Relaxed point defects in GaPZnS (Pmn21)

Each is one defect in a periodic cell, named by the atoms that it adds and removes. Nearby atoms may have rearranged, and its site needn't be the most stable one. Unless it was free, the lattice is the bulk crystal's, which may come from another functional.

P in place of one S atom (Ga24P25S23Zn24, charge -1), relaxed in r2SCAN:
96
Lattice="0 7.6755 -10.86 0 -7.6755 -10.86 -11.4965 7.6755 0" pbc="T T T"
P -1.931 0.996 -20.407
S -5.758 4.788 -20.312
Zn -5.763 2.831 -18.983
Ga -9.595 6.784 -19.025
Zn -1.857 2.839 -18.949
P 0 -0.976 -17.675
P -7.668 6.7 -17.692
S -7.684 2.88 -17.598
S -3.859 2.882 -17.609
Ga -11.492 8.668 -16.364
Zn -0.002 -2.825 -16.286
Ga -3.816 0.925 -16.31
Zn -7.672 4.844 -16.285
Zn -3.822 4.828 -16.285
Ga -7.676 8.596 -16.31
P -5.746 0.978 -14.983
P -1.903 0.969 -14.975
P -9.586 8.644 -14.973
S -1.914 -2.886 -14.88
S -9.582 4.791 -14.882
S -5.751 4.791 -14.892
S -1.928 4.809 -14.868
Ga -5.747 -0.909 -13.604
Ga -1.919 -0.9 -13.598
Zn -9.579 2.834 -13.562
Zn -5.742 2.831 -13.571
Zn -1.921 2.833 -13.583
Ga -9.576 6.774 -13.596
Ga -5.748 6.766 -13.604
Ga -1.916 6.765 -13.592
Zn -9.576 10.51 -13.585
P -7.656 -0.981 -12.264
P -3.838 -0.985 -12.261
P -0.001 -0.985 -12.259
P -7.657 6.689 -12.261
P -3.838 6.696 -12.263
S 0.001 -4.788 -12.167
S -7.656 2.88 -12.171
S -3.832 2.882 -12.168
S -11.495 10.559 -12.178
S -7.664 10.554 -12.169
Ga 0.001 -6.761 -10.859
Ga -7.66 0.901 -10.879
Ga -3.83 0.904 -10.882
Ga 0.001 0.909 -10.887
Zn -3.829 4.844 -10.851
Zn -0.003 4.841 -10.854
Ga -7.665 8.576 -10.88
Ga -3.833 8.576 -10.878
Zn -7.668 12.517 -10.854
Zn -3.837 -2.83 -10.845
Zn -0.002 -2.831 -10.831
Zn -7.664 4.842 -10.848
S -1.934 -2.879 -9.469
P -9.562 0.995 -9.547
P -5.741 0.981 -9.542
P -1.913 0.979 -9.547
S -9.564 4.793 -9.47
S -5.742 4.791 -9.454
S -1.916 4.795 -9.457
P -9.582 8.652 -9.545
P -5.753 8.656 -9.542
S -9.581 12.474 -9.46
Ga -5.748 -0.91 -8.162
Ga -1.902 -0.921 -8.17
Ga -9.595 6.75 -8.17
Ga -5.746 6.766 -8.16
Ga -1.9 6.783 -8.166
Zn -9.64 2.835 -8.089
Zn -5.736 2.833 -8.127
Zn -1.911 2.835 -8.14
Zn -9.587 10.514 -8.144
P 0 -4.762 -6.752
P -3.826 -0.984 -6.832
P -0.001 -0.981 -6.814
P -7.67 6.688 -6.832
P -3.826 6.701 -6.829
S -7.637 2.88 -6.748
S -3.816 2.883 -6.738
S 0.001 2.891 -6.741
Ga -3.827 0.904 -5.451
Ga 0.001 0.91 -5.465
Ga -7.668 8.577 -5.451
Zn -0.006 -2.893 -5.441
Zn -7.677 4.826 -5.423
Zn -3.826 4.846 -5.421
P -5.747 0.978 -4.122
P -1.911 0.982 -4.112
P -9.583 8.656 -4.114
S -9.573 4.811 -4.01
S -5.746 4.79 -4.03
Zn -5.753 2.831 -2.708
Zn -1.92 2.832 -2.699
Ga -9.578 6.765 -2.731
P 0 -0.971 -1.392
S -3.84 2.882 -1.307
